Relaxed structures from a DFT study of gaseous SiH3(OPh); name: (phenoxy)silane

They can include metastable forms and fragments. An ion may have rearranged or come apart. Learned potentials proposed many of the starting structures.

The neutral form of SiH3(OPh) (6 C, 8 H, 1 O and 1 Si atoms, singlet), relaxed in ωB97X-D3(BJ):
16
pbc="F F F"
Si -2.695 -0.585 -0.93
H -3.313 -0.016 0.296
H -3.547 -0.321 -2.111
H -2.508 -2.046 -0.737
C -0.098 -0.434 0.788
C 1.068 -0.368 1.555
C 2.191 0.308 1.081
C 2.142 0.924 -0.174
C 0.984 0.866 -0.947
C -0.139 0.184 -0.465
O -1.252 0.155 -1.261
H -0.972 -0.968 1.172
H 1.093 -0.854 2.534
H 3.101 0.357 1.684
H 3.017 1.458 -0.556
H 0.928 1.342 -1.928

The cation of SiH3(OPh) (6 C, 8 H, 1 O and 1 Si atoms, charge +1, doublet), relaxed in ωB97X-D3(BJ):
16
pbc="F F F"
Si -2.6 -0.288 -1.445
H -3.3 0.306 -0.289
H -3.058 0.197 -2.753
H -2.478 -1.756 -1.343
C -0.284 -0.51 0.782
C 0.73 -0.583 1.7
C 1.981 0.046 1.438
C 2.208 0.753 0.232
C 1.209 0.84 -0.704
C -0.064 0.208 -0.447
O -0.97 0.32 -1.362
H -1.25 -0.986 0.967
H 0.586 -1.124 2.639
H 2.78 -0.023 2.182
H 3.177 1.226 0.053
H 1.332 1.374 -1.65

The anion of SiH3(OPh) (6 C, 8 H, 1 O and 1 Si atoms, charge -1, doublet), relaxed in ωB97X-D3(BJ):
16
pbc="F F F"
Si -2.244 -1.826 -0.857
H -2.852 -1.229 0.39
H -3.104 -1.453 -2.031
H -2.814 -3.283 -0.654
C 0.123 -0.339 0.835
C 1.194 0.187 1.558
C 2.02 1.181 1.022
C 1.745 1.646 -0.271
C 0.682 1.129 -1.006
C -0.165 0.121 -0.476
O -1.16 -0.329 -1.213
H -0.512 -1.111 1.273
H 1.387 -0.192 2.568
H 2.858 1.586 1.598
H 2.375 2.425 -0.716
H 0.469 1.487 -2.018

The neutral form of SiH2(OPh) (6 C, 7 H, 1 O and 1 Si atoms, doublet), relaxed in ωB97X-D3(BJ):
15
pbc="F F F"
Si -2.611 1.142 1.282
H -2.86 -0.252 1.759
H -2.938 2.145 2.33
C 1.212 0.689 0.428
C 2.088 -0.12 -0.293
C 1.6 -1.082 -1.181
C 0.222 -1.227 -1.346
C -0.666 -0.419 -0.632
C -0.168 0.536 0.259
O -0.992 1.354 0.987
H 1.576 1.444 1.128
H 3.166 0.003 -0.158
H 2.291 -1.715 -1.744
H -0.173 -1.972 -2.042
H -1.746 -0.526 -0.776

The cation of SiH2(OPh) (6 C, 7 H, 1 O and 1 Si atoms, charge +1, singlet), relaxed in ωB97X-D3(BJ):
15
pbc="F F F"
Si 1.533 -2.706 -0.667
H 2.64 -2.499 0.277
H 1.414 -3.887 -1.526
C 0.549 0.091 0.855
C 0.098 1.325 1.325
C -0.913 2.009 0.645
C -1.482 1.466 -0.509
C -1.046 0.232 -0.995
C -0.037 -0.418 -0.298
O 0.384 -1.669 -0.82
H 1.332 -0.453 1.391
H 0.538 1.749 2.231
H -1.262 2.974 1.021
H -2.274 2.002 -1.037
H -1.475 -0.217 -1.894

The anion of SiH2(OPh) (6 C, 7 H, 1 O and 1 Si atoms, charge -1, singlet), relaxed in ωB97X-D3(BJ):
15
pbc="F F F"
Si 1.527 -2.985 -0.117
H 1.626 -2.572 1.371
H 2.632 -1.988 -0.541
C 0.729 0.136 0.421
C 0.387 1.469 0.655
C -0.819 2.005 0.19
C -1.689 1.171 -0.524
C -1.361 -0.161 -0.764
C -0.144 -0.711 -0.296
O 0.11 -1.988 -0.557
H 1.67 -0.28 0.784
H 1.082 2.103 1.217
H -1.076 3.052 0.38
H -2.639 1.567 -0.9
H -2.036 -0.819 -1.319
